Relaxed structures from a DFT study of the reaction Te (adatom) + Si (top layer) → Te (top layer) + Si (adatom) (an adatom's exchange into the top layer) on clean Si(001)-2×1, strained by +3.0% in its plane

They can include metastable forms and reference structures, such as a clean host or a free molecule. Learned potentials proposed many of the starting structures, and made any amorphous part.

A slab (H32Si112Te), relaxed in r2SCAN+rVV10 with the first 64 atoms held:
145
Lattice="15.836 0 0 0 15.836 0 0 0 22.5" pbc="T T F"
H 1.98 0.826 6
H 5.939 0.826 6
H 9.898 0.826 6
H 13.857 0.826 6
H 1.98 3.134 6
H 5.939 3.134 6
H 9.898 3.134 6
H 13.857 3.134 6
H 1.98 4.785 6
H 5.939 4.785 6
H 9.898 4.785 6
H 13.857 4.785 6
H 1.98 7.093 6
H 5.939 7.093 6
H 9.898 7.093 6
H 13.857 7.093 6
H 1.98 8.743 6
H 5.939 8.743 6
H 9.898 8.743 6
H 13.857 8.743 6
H 1.98 11.052 6
H 5.939 11.052 6
H 9.898 11.052 6
H 13.857 11.052 6
H 1.98 12.703 6
H 5.939 12.703 6
H 9.898 12.703 6
H 13.857 12.703 6
H 1.98 15.011 6
H 5.939 15.011 6
H 9.898 15.011 6
H 13.857 15.011 6
Si 1.98 1.98 6.943
Si 5.939 1.98 6.943
Si 9.898 1.98 6.943
Si 13.857 1.98 6.943
Si 1.98 5.939 6.943
Si 5.939 5.939 6.943
Si 9.898 5.939 6.943
Si 13.857 5.939 6.943
Si 1.98 9.898 6.943
Si 5.939 9.898 6.943
Si 9.898 9.898 6.943
Si 13.857 9.898 6.943
Si 1.98 13.857 6.943
Si 5.939 13.857 6.943
Si 9.898 13.857 6.943
Si 13.857 13.857 6.943
Si 0 1.98 8.273
Si 3.959 1.98 8.273
Si 7.918 1.98 8.273
Si 11.877 1.98 8.273
Si 0 5.939 8.273
Si 3.959 5.939 8.273
Si 7.918 5.939 8.273
Si 11.877 5.939 8.273
Si 0 9.898 8.273
Si 3.959 9.898 8.273
Si 7.918 9.898 8.273
Si 11.877 9.898 8.273
Si 0 13.857 8.273
Si 3.959 13.857 8.273
Si 7.918 13.857 8.273
Si 11.877 13.857 8.273
Si 0.01 0.01 9.624
Si 4.017 0.006 9.61
Si 7.898 0.004 9.613
Si 11.941 0 9.596
Si 7.867 3.95 9.583
Si 15.76 3.947 9.587
Si 3.968 3.957 9.602
Si 11.885 3.957 9.6
Si 4.013 7.921 9.587
Si 7.907 7.925 9.591
Si 11.926 7.921 9.591
Si 15.793 7.932 9.58
Si 3.977 11.867 9.614
Si 7.86 11.876 9.599
Si 11.897 11.878 9.602
Si 15.807 11.865 9.623
Si 9.934 0 10.821
Si 1.923 3.916 10.806
Si 9.861 3.955 10.82
Si 1.98 7.927 10.769
Si 9.925 7.919 10.821
Si 9.869 11.881 10.82
Si 2.035 0.04 10.88
Si 1.979 11.839 10.89
Si 13.888 0.008 11.032
Si 5.931 3.932 11.002
Si 13.818 3.951 11.029
Si 5.971 7.931 11.01
Si 13.864 7.919 11.022
Si 5.916 11.88 11.043
Si 13.839 11.881 11.036
Si 5.956 0.017 11.059
Si 1.892 5.942 11.958
Si 9.902 1.978 12.11
Si 9.882 5.936 12.103
Si 9.9 9.9 12.101
Si 2.011 13.858 12.131
Si 9.903 13.859 12.108
Si 2.019 2.017 12.215
Si 2.019 9.813 12.186
Si 5.972 5.924 12.324
Si 13.861 1.979 12.426
Si 13.821 5.941 12.395
Si 5.965 9.894 12.428
Si 13.833 9.895 12.413
Si 5.946 13.863 12.43
Si 13.86 13.865 12.419
Si 5.922 2.004 12.464
Si 3.795 5.899 13.273
Si 11.753 1.88 13.625
Si 8.049 2.08 13.621
Si 0.086 5.841 13.568
Si 8.027 5.839 13.617
Si 11.732 6.036 13.612
Si 11.738 9.801 13.626
Si 0.087 9.961 13.645
Si 8.062 10.005 13.626
Si 0.14 13.819 13.607
Si 8.054 13.762 13.628
Si 3.853 13.976 13.647
Si 11.755 13.959 13.627
Si 0.107 2.117 13.666
Si 3.912 9.781 13.721
Si 3.851 2.051 13.767
Si 8.93 0.003 14.339
Si 1.008 0.069 14.339
Si 10.868 3.955 14.331
Si 8.916 7.917 14.325
Si 10.87 11.884 14.338
Si 0.867 7.876 14.357
Si 3.016 11.876 14.373
Si 3.08 4.183 14.718
Si 3.216 7.67 14.695
Si 0.783 11.886 14.846
Si 3.231 0.051 14.945
Si 11.157 0.002 14.986
Si 0.686 4.021 15.011
Si 8.645 3.961 14.967
Si 11.14 7.913 14.973
Si 8.644 11.884 14.994
Te 3.609 5.992 16.63

A slab (H32Si112Te), relaxed in r2SCAN+rVV10 with the first 64 atoms held:
145
Lattice="15.836 0 0 0 15.836 0 0 0 22.5" pbc="T T F"
H 1.98 0.826 6
H 5.939 0.826 6
H 9.898 0.826 6
H 13.857 0.826 6
H 1.98 3.134 6
H 5.939 3.134 6
H 9.898 3.134 6
H 13.857 3.134 6
H 1.98 4.785 6
H 5.939 4.785 6
H 9.898 4.785 6
H 13.857 4.785 6
H 1.98 7.093 6
H 5.939 7.093 6
H 9.898 7.093 6
H 13.857 7.093 6
H 1.98 8.743 6
H 5.939 8.743 6
H 9.898 8.743 6
H 13.857 8.743 6
H 1.98 11.052 6
H 5.939 11.052 6
H 9.898 11.052 6
H 13.857 11.052 6
H 1.98 12.703 6
H 5.939 12.703 6
H 9.898 12.703 6
H 13.857 12.703 6
H 1.98 15.011 6
H 5.939 15.011 6
H 9.898 15.011 6
H 13.857 15.011 6
Si 1.98 1.98 6.943
Si 5.939 1.98 6.943
Si 9.898 1.98 6.943
Si 13.857 1.98 6.943
Si 1.98 5.939 6.943
Si 5.939 5.939 6.943
Si 9.898 5.939 6.943
Si 13.857 5.939 6.943
Si 1.98 9.898 6.943
Si 5.939 9.898 6.943
Si 9.898 9.898 6.943
Si 13.857 9.898 6.943
Si 1.98 13.857 6.943
Si 5.939 13.857 6.943
Si 9.898 13.857 6.943
Si 13.857 13.857 6.943
Si 0 1.98 8.273
Si 3.959 1.98 8.273
Si 7.918 1.98 8.273
Si 11.877 1.98 8.273
Si 0 5.939 8.273
Si 3.959 5.939 8.273
Si 7.918 5.939 8.273
Si 11.877 5.939 8.273
Si 0 9.898 8.273
Si 3.959 9.898 8.273
Si 7.918 9.898 8.273
Si 11.877 9.898 8.273
Si 0 13.857 8.273
Si 3.959 13.857 8.273
Si 7.918 13.857 8.273
Si 11.877 13.857 8.273
Si 0.008 0.01 9.622
Si 4.008 0.006 9.617
Si 7.896 0.003 9.612
Si 11.936 0.001 9.593
Si 15.765 3.946 9.583
Si 3.977 3.955 9.59
Si 7.87 3.951 9.581
Si 11.888 3.957 9.601
Si 3.999 7.922 9.597
Si 7.904 7.925 9.592
Si 11.921 7.92 9.589
Si 15.789 7.932 9.579
Si 3.981 11.871 9.611
Si 7.862 11.875 9.601
Si 11.903 11.876 9.607
Si 15.819 11.865 9.628
Si 9.931 -0.001 10.82
Si 1.938 3.928 10.783
Si 9.863 3.957 10.821
Si 1.961 7.948 10.788
Si 9.921 7.918 10.821
Si 9.872 11.878 10.822
Si 2.023 0.035 10.894
Si 1.996 11.839 10.894
Si 13.883 0.004 11.024
Si 5.934 3.939 10.997
Si 13.825 3.957 11.028
Si 5.967 7.935 11.01
Si 13.857 7.922 11.013
Si 5.918 11.872 11.045
Si 13.85 11.873 11.043
Si 5.954 0.01 11.059
Si 1.882 5.937 11.94
Si 9.901 1.978 12.106
Si 9.878 5.938 12.105
Si 9.9 9.897 12.105
Si 2.02 13.853 12.14
Si 9.905 13.857 12.106
Si 2.025 2.039 12.196
Si 2.017 9.839 12.201
Si 5.967 5.93 12.321
Si 5.941 2.003 12.448
Si 13.843 1.978 12.415
Si 13.82 5.947 12.392
Si 5.949 9.889 12.439
Si 13.845 9.882 12.421
Si 5.95 13.853 12.433
Si 13.853 13.867 12.414
Si 3.782 5.93 13.257
Si 0.1 5.94 13.534
Si 11.745 1.88 13.628
Si 0.098 2.053 13.639
Si 8.055 2.082 13.624
Si 8.021 5.838 13.619
Si 11.731 6.039 13.613
Si 11.744 9.791 13.626
Si 0.106 9.858 13.642
Si 8.056 9.999 13.623
Si 0.128 13.837 13.606
Si 8.057 13.759 13.626
Si 11.753 13.959 13.627
Si 3.872 2.058 13.743
Si 3.889 9.78 13.731
Si 3.857 13.906 13.652
Si 8.931 0.003 14.338
Si 10.862 3.96 14.329
Si 8.912 7.913 14.328
Si 10.879 11.877 14.333
Si 1.029 0.037 14.378
Si 0.856 11.85 14.649
Si 3.154 11.852 14.61
Si 0.806 4.027 14.721
Si 3.2 4.193 14.721
Si 3.188 7.664 14.722
Si 0.8 7.865 14.697
Si 3.255 0.039 14.86
Si 11.157 0.001 14.991
Si 8.638 3.963 14.978
Si 11.136 7.911 14.98
Si 8.655 11.878 14.982
Te 3.777 5.934 16.607

A slab (H32Si112Te), relaxed in r2SCAN+rVV10 with the first 64 atoms held:
145
Lattice="15.836 0 0 0 15.836 0 0 0 22.5" pbc="T T F"
H 1.98 0.826 6
H 5.939 0.826 6
H 9.898 0.826 6
H 13.857 0.826 6
H 1.98 3.134 6
H 5.939 3.134 6
H 9.898 3.134 6
H 13.857 3.134 6
H 1.98 4.785 6
H 5.939 4.785 6
H 9.898 4.785 6
H 13.857 4.785 6
H 1.98 7.093 6
H 5.939 7.093 6
H 9.898 7.093 6
H 13.857 7.093 6
H 1.98 8.743 6
H 5.939 8.743 6
H 9.898 8.743 6
H 13.857 8.743 6
H 1.98 11.052 6
H 5.939 11.052 6
H 9.898 11.052 6
H 13.857 11.052 6
H 1.98 12.703 6
H 5.939 12.703 6
H 9.898 12.703 6
H 13.857 12.703 6
H 1.98 15.011 6
H 5.939 15.011 6
H 9.898 15.011 6
H 13.857 15.011 6
Si 1.98 1.98 6.943
Si 5.939 1.98 6.943
Si 9.898 1.98 6.943
Si 13.857 1.98 6.943
Si 1.98 5.939 6.943
Si 5.939 5.939 6.943
Si 9.898 5.939 6.943
Si 13.857 5.939 6.943
Si 1.98 9.898 6.943
Si 5.939 9.898 6.943
Si 9.898 9.898 6.943
Si 13.857 9.898 6.943
Si 1.98 13.857 6.943
Si 5.939 13.857 6.943
Si 9.898 13.857 6.943
Si 13.857 13.857 6.943
Si 0 1.98 8.273
Si 3.959 1.98 8.273
Si 7.918 1.98 8.273
Si 11.877 1.98 8.273
Si 0 5.939 8.273
Si 3.959 5.939 8.273
Si 7.918 5.939 8.273
Si 11.877 5.939 8.273
Si 0 9.898 8.273
Si 3.959 9.898 8.273
Si 7.918 9.898 8.273
Si 11.877 9.898 8.273
Si 0 13.857 8.273
Si 3.959 13.857 8.273
Si 7.918 13.857 8.273
Si 11.877 13.857 8.273
Si 3.969 0 9.598
Si 7.86 0 9.596
Si 11.893 0 9.608
Si 15.782 0 9.599
Si 3.991 3.959 9.593
Si 7.915 3.954 9.589
Si 11.938 3.963 9.607
Si 15.82 3.969 9.621
Si 3.964 7.918 9.595
Si 7.864 7.918 9.581
Si 11.906 7.918 9.597
Si 15.78 7.918 9.603
Si 3.993 11.877 9.591
Si 7.916 11.882 9.59
Si 11.939 11.873 9.608
Si 15.821 11.867 9.622
Si 9.863 0.002 10.827
Si 9.933 3.957 10.836
Si 1.946 7.92 10.836
Si 9.878 7.919 10.795
Si 9.935 11.881 10.837
Si 1.951 15.834 10.828
Si 2 3.989 10.867
Si 2.002 11.846 10.864
Si 13.836 -0.001 11.042
Si 5.96 3.916 10.97
Si 5.916 7.918 10.992
Si 13.836 7.918 11.05
Si 5.961 11.917 10.971
Si 5.91 15.834 11.022
Si 13.876 3.979 11.066
Si 13.876 11.855 11.068
Si 1.984 1.978 12.113
Si 9.894 1.979 12.12
Si 9.904 5.964 12.093
Si 9.904 9.876 12.091
Si 1.984 13.855 12.112
Si 9.894 13.86 12.123
Si 2.012 5.978 12.162
Si 2.012 9.861 12.164
Si 5.918 5.886 12.301
Si 5.916 9.947 12.304
Si 5.935 1.973 12.397
Si 13.86 1.983 12.43
Si 5.933 13.86 12.399
Si 13.862 13.851 12.431
Si 13.85 5.973 12.474
Si 13.849 9.86 12.477
Si 7.978 5.935 13.481
Si 7.977 9.9 13.483
Si 0.136 1.908 13.622
Si 8.023 1.865 13.62
Si 3.846 2.079 13.611
Si 11.75 2.067 13.629
Si 3.906 5.882 13.567
Si 3.904 9.96 13.57
Si 3.845 13.748 13.614
Si 11.752 13.767 13.631
Si 0.138 13.922 13.622
Si 8.021 13.968 13.621
Si 11.7 5.89 13.687
Si 0.141 6.068 13.71
Si 0.141 9.771 13.714
Si 11.698 9.94 13.684
Si 10.857 -0.001 14.329
Si 8.907 3.924 14.306
Si 1.046 3.989 14.314
Si 1.053 11.845 14.321
Si 8.901 11.908 14.312
Si 2.993 15.832 14.321
Si 10.759 7.914 14.512
Si 3.884 7.92 14.735
Si 8.269 7.915 14.695
Si 3.278 3.996 14.905
Si 3.287 11.838 14.928
Si 0.769 15.833 14.906
Si 8.625 -0.001 14.992
Si 11.124 3.954 14.977
Si 1.054 7.917 14.964
Si 11.12 11.878 14.969
Te 6.072 7.923 16.269

A slab (H32Si112Te, net moment 2 μB), relaxed in r2SCAN+rVV10 with the first 64 atoms held:
145
Lattice="15.836 0 0 0 15.836 0 0 0 22.5" pbc="T T F"
H 1.98 0.826 6
H 5.939 0.826 6
H 9.898 0.826 6
H 13.857 0.826 6
H 1.98 3.134 6
H 5.939 3.134 6
H 9.898 3.134 6
H 13.857 3.134 6
H 1.98 4.785 6
H 5.939 4.785 6
H 9.898 4.785 6
H 13.857 4.785 6
H 1.98 7.093 6
H 5.939 7.093 6
H 9.898 7.093 6
H 13.857 7.093 6
H 1.98 8.743 6
H 5.939 8.743 6
H 9.898 8.743 6
H 13.857 8.743 6
H 1.98 11.052 6
H 5.939 11.052 6
H 9.898 11.052 6
H 13.857 11.052 6
H 1.98 12.703 6
H 5.939 12.703 6
H 9.898 12.703 6
H 13.857 12.703 6
H 1.98 15.011 6
H 5.939 15.011 6
H 9.898 15.011 6
H 13.857 15.011 6
Si 1.98 1.98 6.943
Si 5.939 1.98 6.943
Si 9.898 1.98 6.943
Si 13.857 1.98 6.943
Si 1.98 5.939 6.943
Si 5.939 5.939 6.943
Si 9.898 5.939 6.943
Si 13.857 5.939 6.943
Si 1.98 9.898 6.943
Si 5.939 9.898 6.943
Si 9.898 9.898 6.943
Si 13.857 9.898 6.943
Si 1.98 13.857 6.943
Si 5.939 13.857 6.943
Si 9.898 13.857 6.943
Si 13.857 13.857 6.943
Si 0 1.98 8.273
Si 3.959 1.98 8.273
Si 7.918 1.98 8.273
Si 11.877 1.98 8.273
Si 0 5.939 8.273
Si 3.959 5.939 8.273
Si 7.918 5.939 8.273
Si 11.877 5.939 8.273
Si 0 9.898 8.273
Si 3.959 9.898 8.273
Si 7.918 9.898 8.273
Si 11.877 9.898 8.273
Si 0 13.857 8.273
Si 3.959 13.857 8.273
Si 7.918 13.857 8.273
Si 11.877 13.857 8.273
Si 3.971 0 9.599
Si 7.864 0 9.594
Si 11.895 0 9.605
Si 15.778 0 9.599
Si 3.994 3.956 9.587
Si 7.917 3.954 9.59
Si 11.935 3.966 9.615
Si 15.809 3.967 9.62
Si 3.971 7.918 9.59
Si 7.875 7.918 9.585
Si 11.907 7.918 9.601
Si 15.778 7.918 9.602
Si 3.995 11.88 9.587
Si 7.917 11.882 9.59
Si 11.933 11.87 9.616
Si 15.81 11.869 9.62
Si 1.948 0 10.824
Si 9.869 0.002 10.823
Si 1.997 3.973 10.844
Si 9.928 3.964 10.845
Si 1.95 7.918 10.82
Si 9.885 7.918 10.809
Si 1.998 11.863 10.844
Si 9.927 11.871 10.848
Si 5.914 -0.001 11.019
Si 13.836 0.001 11.044
Si 5.959 3.917 10.965
Si 5.922 7.917 10.988
Si 5.959 11.918 10.966
Si 13.875 3.987 11.085
Si 13.839 7.916 11.058
Si 13.874 11.849 11.086
Si 1.985 1.978 12.111
Si 9.893 1.976 12.115
Si 2.004 5.961 12.124
Si 9.914 5.96 12.104
Si 2.004 9.875 12.125
Si 9.911 9.875 12.109
Si 1.986 13.858 12.111
Si 9.889 13.862 12.116
Si 5.926 5.885 12.296
Si 5.924 9.948 12.297
Si 5.941 1.973 12.397
Si 13.861 1.983 12.441
Si 5.941 13.863 12.398
Si 13.865 13.854 12.438
Si 13.843 5.989 12.507
Si 13.844 9.845 12.505
Si 3.892 5.849 13.534
Si 7.979 5.932 13.487
Si 7.976 9.898 13.489
Si 3.891 9.986 13.536
Si 0.144 1.893 13.636
Si 8.031 1.868 13.618
Si 3.85 2.077 13.608
Si 11.746 2.068 13.635
Si 3.851 13.757 13.61
Si 11.748 13.783 13.628
Si 0.145 13.941 13.636
Si 8.03 13.971 13.618
Si 11.667 5.945 13.708
Si 0.182 6.047 13.7
Si 0.182 9.788 13.701
Si 11.671 9.877 13.706
Si 10.845 0.007 14.342
Si 8.902 3.931 14.319
Si 1.077 3.964 14.325
Si 1.078 11.871 14.327
Si 8.877 11.903 14.33
Si 2.983 15.834 14.328
Si 3.782 7.917 14.648
Si 8.235 7.915 14.704
Si 10.807 7.913 14.809
Si 3.305 3.988 14.925
Si 11.114 3.969 14.937
Si 1.149 7.917 14.889
Si 3.306 11.847 14.93
Si 11.099 11.867 14.888
Si 0.764 -0.001 14.958
Si 8.614 0.002 14.99
Te 6.006 7.912 16.264

A slab (H32Si112Te), relaxed in r2SCAN+rVV10 with the first 64 atoms held:
145
Lattice="15.836 0 0 0 15.836 0 0 0 22.5" pbc="T T F"
H 1.98 0.826 6
H 5.939 0.826 6
H 9.898 0.826 6
H 13.857 0.826 6
H 1.98 3.134 6
H 5.939 3.134 6
H 9.898 3.134 6
H 13.857 3.134 6
H 1.98 4.785 6
H 5.939 4.785 6
H 9.898 4.785 6
H 13.857 4.785 6
H 1.98 7.093 6
H 5.939 7.093 6
H 9.898 7.093 6
H 13.857 7.093 6
H 1.98 8.743 6
H 5.939 8.743 6
H 9.898 8.743 6
H 13.857 8.743 6
H 1.98 11.052 6
H 5.939 11.052 6
H 9.898 11.052 6
H 13.857 11.052 6
H 1.98 12.703 6
H 5.939 12.703 6
H 9.898 12.703 6
H 13.857 12.703 6
H 1.98 15.011 6
H 5.939 15.011 6
H 9.898 15.011 6
H 13.857 15.011 6
Si 1.98 1.98 6.943
Si 5.939 1.98 6.943
Si 9.898 1.98 6.943
Si 13.857 1.98 6.943
Si 1.98 5.939 6.943
Si 5.939 5.939 6.943
Si 9.898 5.939 6.943
Si 13.857 5.939 6.943
Si 1.98 9.898 6.943
Si 5.939 9.898 6.943
Si 9.898 9.898 6.943
Si 13.857 9.898 6.943
Si 1.98 13.857 6.943
Si 5.939 13.857 6.943
Si 9.898 13.857 6.943
Si 13.857 13.857 6.943
Si 0 1.98 8.273
Si 3.959 1.98 8.273
Si 7.918 1.98 8.273
Si 11.877 1.98 8.273
Si 0 5.939 8.273
Si 3.959 5.939 8.273
Si 7.918 5.939 8.273
Si 11.877 5.939 8.273
Si 0 9.898 8.273
Si 3.959 9.898 8.273
Si 7.918 9.898 8.273
Si 11.877 9.898 8.273
Si 0 13.857 8.273
Si 3.959 13.857 8.273
Si 7.918 13.857 8.273
Si 11.877 13.857 8.273
Si 4.019 0 9.595
Si 7.905 0 9.602
Si 11.939 0 9.597
Si 15.823 0 9.604
Si 3.973 3.957 9.6
Si 7.863 3.959 9.601
Si 11.891 3.957 9.601
Si 15.78 3.956 9.593
Si 4.019 7.918 9.598
Si 7.903 7.918 9.605
Si 11.922 7.918 9.606
Si 15.821 7.918 9.603
Si 3.973 11.879 9.6
Si 7.863 11.877 9.601
Si 11.891 11.879 9.601
Si 15.779 11.88 9.592
Si 2.015 -0.001 10.821
Si 9.933 0.001 10.821
Si 1.947 3.956 10.819
Si 9.871 3.958 10.831
Si 2.012 7.918 10.822
Si 9.917 7.919 10.847
Si 1.947 11.879 10.819
Si 9.87 11.878 10.832
Si 5.964 0 11.032
Si 13.883 0 11.037
Si 13.836 3.948 11.023
Si 5.91 3.956 11.031
Si 5.962 7.918 11.036
Si 13.877 7.918 11.031
Si 5.91 11.88 11.031
Si 13.835 11.888 11.023
Si 1.979 1.978 12.107
Si 9.899 1.975 12.111
Si 1.979 5.936 12.103
Si 9.871 5.931 12.124
Si 1.98 9.899 12.104
Si 9.872 9.907 12.125
Si 1.979 13.856 12.106
Si 9.898 13.863 12.11
Si 5.934 1.976 12.418
Si 13.855 1.978 12.426
Si 5.935 5.93 12.416
Si 13.876 5.924 12.402
Si 5.935 9.906 12.416
Si 13.875 9.912 12.401
Si 5.935 13.86 12.419
Si 13.854 13.858 12.426
Si 3.83 1.879 13.624
Si 11.749 1.857 13.638
Si 0.129 2.079 13.626
Si 8.039 2.063 13.624
Si 0.135 5.831 13.622
Si 8.032 5.848 13.624
Si 11.774 5.928 13.596
Si 3.83 6.036 13.617
Si 3.83 9.802 13.618
Si 11.775 9.905 13.599
Si 0.133 10.001 13.622
Si 8.032 9.991 13.625
Si 0.128 13.761 13.624
Si 8.039 13.77 13.625
Si 3.829 13.957 13.625
Si 11.747 13.976 13.636
Si 1.013 0.001 14.332
Si 8.937 0 14.336
Si 10.834 3.906 14.339
Si 2.947 3.957 14.329
Si 1.01 7.917 14.324
Si 2.953 11.879 14.336
Si 10.831 11.927 14.337
Si 8.652 7.919 14.618
Si 10.989 7.917 14.625
Si 3.237 0 14.989
Si 11.165 -0.001 15.028
Si 0.724 3.955 14.991
Si 8.616 3.954 14.961
Si 3.233 7.918 14.975
Si 0.726 11.881 14.979
Si 8.615 11.881 14.969
Te 9.848 7.916 16.864

A slab (H32Si112Te), relaxed in r2SCAN+rVV10 with the first 64 atoms held:
145
Lattice="15.836 0 0 0 15.836 0 0 0 22.5" pbc="T T F"
H 1.98 0.826 6
H 5.939 0.826 6
H 9.898 0.826 6
H 13.857 0.826 6
H 1.98 3.134 6
H 5.939 3.134 6
H 9.898 3.134 6
H 13.857 3.134 6
H 1.98 4.785 6
H 5.939 4.785 6
H 9.898 4.785 6
H 13.857 4.785 6
H 1.98 7.093 6
H 5.939 7.093 6
H 9.898 7.093 6
H 13.857 7.093 6
H 1.98 8.743 6
H 5.939 8.743 6
H 9.898 8.743 6
H 13.857 8.743 6
H 1.98 11.052 6
H 5.939 11.052 6
H 9.898 11.052 6
H 13.857 11.052 6
H 1.98 12.703 6
H 5.939 12.703 6
H 9.898 12.703 6
H 13.857 12.703 6
H 1.98 15.011 6
H 5.939 15.011 6
H 9.898 15.011 6
H 13.857 15.011 6
Si 1.98 1.98 6.943
Si 5.939 1.98 6.943
Si 9.898 1.98 6.943
Si 13.857 1.98 6.943
Si 1.98 5.939 6.943
Si 5.939 5.939 6.943
Si 9.898 5.939 6.943
Si 13.857 5.939 6.943
Si 1.98 9.898 6.943
Si 5.939 9.898 6.943
Si 9.898 9.898 6.943
Si 13.857 9.898 6.943
Si 1.98 13.857 6.943
Si 5.939 13.857 6.943
Si 9.898 13.857 6.943
Si 13.857 13.857 6.943
Si 0 1.98 8.273
Si 3.959 1.98 8.273
Si 7.918 1.98 8.273
Si 11.877 1.98 8.273
Si 0 5.939 8.273
Si 3.959 5.939 8.273
Si 7.918 5.939 8.273
Si 11.877 5.939 8.273
Si 0 9.898 8.273
Si 3.959 9.898 8.273
Si 7.918 9.898 8.273
Si 11.877 9.898 8.273
Si 0 13.857 8.273
Si 3.959 13.857 8.273
Si 7.918 13.857 8.273
Si 11.877 13.857 8.273
Si 4.001 0.006 9.611
Si 7.889 0.004 9.611
Si 11.928 -0.001 9.59
Si 15.833 0.008 9.616
Si 7.89 3.95 9.578
Si 3.976 3.959 9.593
Si 11.892 3.956 9.596
Si 15.786 3.958 9.598
Si 3.992 7.916 9.601
Si 7.909 7.928 9.58
Si 11.924 7.921 9.586
Si 15.807 7.92 9.598
Si 3.973 11.871 9.61
Si 7.863 11.872 9.608
Si 11.897 11.878 9.605
Si 15.808 11.868 9.62
Si 9.923 -0.001 10.819
Si 1.958 3.965 10.83
Si 9.878 3.965 10.831
Si 1.978 7.913 10.841
Si 9.919 7.92 10.812
Si 9.875 11.867 10.835
Si 2.01 0.032 10.879
Si 1.98 11.845 10.885
Si 5.947 3.926 10.973
Si 13.827 3.955 11.017
Si 5.972 7.941 10.983
Si 13.857 7.924 11.012
Si 5.908 11.872 11.045
Si 13.841 11.876 11.033
Si 13.872 15.834 11.018
Si 5.943 0.013 11.051
Si 9.893 1.977 12.106
Si 1.907 5.935 12.1
Si 9.894 5.955 12.099
Si 9.903 9.88 12.108
Si 2.002 13.857 12.132
Si 9.897 13.858 12.107
Si 2.013 2.03 12.168
Si 1.992 9.85 12.183
Si 5.996 5.93 12.26
Si 5.92 2.005 12.442
Si 13.824 1.973 12.398
Si 13.784 5.942 12.376
Si 5.924 9.875 12.432
Si 13.825 9.893 12.409
Si 5.931 13.861 12.426
Si 13.845 13.864 12.411
Si 3.917 5.925 13.364
Si 8.046 5.789 13.528
Si 11.736 1.884 13.627
Si 0.08 2.032 13.601
Si 8.034 2.072 13.612
Si 0.028 5.938 13.565
Si 11.717 6.055 13.625
Si 11.733 9.78 13.635
Si 0.085 9.899 13.621
Si 8.062 10.037 13.55
Si 0.118 13.808 13.604
Si 8.037 13.771 13.615
Si 3.838 13.946 13.645
Si 11.744 13.953 13.626
Si 3.832 2.052 13.718
Si 3.851 9.744 13.714
Si 1.029 0.019 14.336
Si 8.918 0.004 14.335
Si 10.854 3.972 14.297
Si 10.871 11.864 14.303
Si 3.035 11.852 14.416
Si 0.758 4.007 14.687
Si 0.722 7.887 14.662
Si 3.135 4.123 14.791
Si 3.094 7.711 14.805
Si 0.78 11.855 14.758
Si 3.24 0.051 14.905
Si 8.625 3.962 14.931
Si 8.643 11.88 14.933
Si 11.143 0 14.978
Te 8.548 7.906 15.041
Si 11.287 7.914 15.141
Si 4.356 5.932 15.743
